Relaxed surfaces of Mg2GeTe4 (Pnma)

Miller indices refer to the conventional cell with roughly a = 14.6 Å, b = 8.5 Å, c = 6.9 Å. A slab's termination, or an adsorbate's site, needn't be the most stable one. Unless it was free, the lattice is the bulk crystal's, which may come from another functional.

A (100) slab (4 Ge, 8 Mg and 16 Te atoms), relaxed in r2SCAN+rVV10:
28
Lattice="6.8644 0 0 0 8.4728 0 0 0 28.3626" pbc="T T F"
Te 5.046 0.179 7.97
Te 5.046 4.058 7.97
Te 1.881 2.118 8.89
Mg 6.034 6.355 9.038
Ge 6.231 2.118 9.241
Te 1.9 6.355 9.553
Mg 3.391 0.219 10.408
Mg 3.391 4.017 10.408
Te 5.192 2.118 11.647
Te 5.107 6.355 11.796
Ge 0.82 6.355 11.941
Te 1.948 4.279 13.029
Te 1.948 8.43 13.029
Mg 0.115 2.118 13.908
Mg 3.547 6.355 14.455
Te 5.38 0.043 15.334
Te 5.38 4.193 15.334
Ge 4.252 2.118 16.422
Te 1.674 2.118 16.567
Te 1.759 6.355 16.716
Mg 6.823 4.455 17.955
Mg 6.823 8.254 17.955
Te 5.333 2.118 18.809
Ge 2.799 6.355 19.121
Mg 2.602 2.118 19.325
Te 5.313 6.355 19.473
Te 1.614 4.415 20.393
Te 1.614 8.294 20.393

A (121) slab (12 Ge, 24 Mg and 48 Te atoms), relaxed in r2SCAN+rVV10 with the first 30 atoms held:
84
Lattice="16.1328 0 0 5.8415 15.0046 0 0 0 25.2621" pbc="T T F"
Te 2.25 3.896 10.66
Te 21.116 13.707 11.103
Te 13.157 13.665 11.272
Te 17.364 14.81 11.321
Te 3.281 0.029 11.488
Mg 4.74 5.089 11.812
Mg 7.638 12.588 11.826
Ge 13.33 7.218 12.006
Te 14.268 9.642 12.01
Te 6.377 9.918 11.967
Te 10.129 10.995 12.289
Te 18.302 10.954 12.457
Mg 5.842 0.866 12.631
Mg 13.908 0.866 12.631
Ge 2.343 2.176 12.615
Mg 8.762 8.368 12.631
Mg 16.829 8.368 12.631
Ge 15.181 14.561 12.647
Te 15.355 5.783 12.805
Te 7.396 5.742 12.973
Te 11.148 6.819 13.295
Te 3.256 7.095 13.252
Ge 4.194 9.519 13.256
Mg 9.886 4.149 13.436
Mg 12.784 11.648 13.45
Te 8.402 1.703 13.775
Te 16.294 1.927 13.941
Te 4.368 3.072 13.991
Te 12.541 3.03 14.159
Te 15.275 12.841 14.603
Te 1.201 0.779 7.525
Te 8.225 5.019 7.495
Te 9.055 0.887 7.692
Te 19.165 14.505 7.674
Te 12.214 11.062 8.225
Te 20.085 10.406 8.28
Te 16.25 11.592 8.334
Mg 14.211 13.313 8.732
Te 8.043 11.937 8.95
Mg 11.579 1.357 8.993
Ge 8.206 2.974 9.02
Mg 10.427 5.824 9.039
Ge 15.326 0.398 9.064
Mg 3.179 1.651 9.221
Ge 3.221 8.186 9.177
Mg 6.49 9.441 9.191
Mg 14.498 9.647 9.196
Te 5.205 6.664 9.26
Te 13.256 6.705 9.414
Te 16.894 7.602 9.483
Te 9.11 8.2 9.588
Ge 10.126 10.621 9.695
Mg 18.555 12.536 9.746
Te 14.182 2.552 10.087
Te 5.897 2.65 10.218
Mg 15.694 4.942 10.171
Te 10.269 3.525 10.59
Te 7.255 13.212 14.672
Te 11.628 14.087 15.044
Mg 17.963 11.795 15.091
Te 19.475 14.185 15.175
Mg 15.102 4.201 15.517
Ge 7.398 6.116 15.567
Te 8.414 8.537 15.674
Te 16.764 9.135 15.779
Te 4.269 10.032 15.849
Mg 8.504 0.081 16.041
Te 12.32 10.073 16.002
Mg 3.027 7.09 16.066
Mg 11.034 7.296 16.072
Ge 14.304 8.551 16.086
Ge 12.49 1.334 16.198
Mg 7.098 10.913 16.223
Ge 9.319 13.763 16.242
Mg 16.237 0.375 16.269
Te 9.482 4.8 16.312
Mg 3.313 3.424 16.53
Te 17.408 5.145 16.928
Te 5.31 5.675 17.038
Te 13.573 6.331 16.982
Te 2.628 0.846 17.57
Te 14.492 2.232 17.588
Te 10.482 0.953 17.737
Te 9.299 11.718 17.767
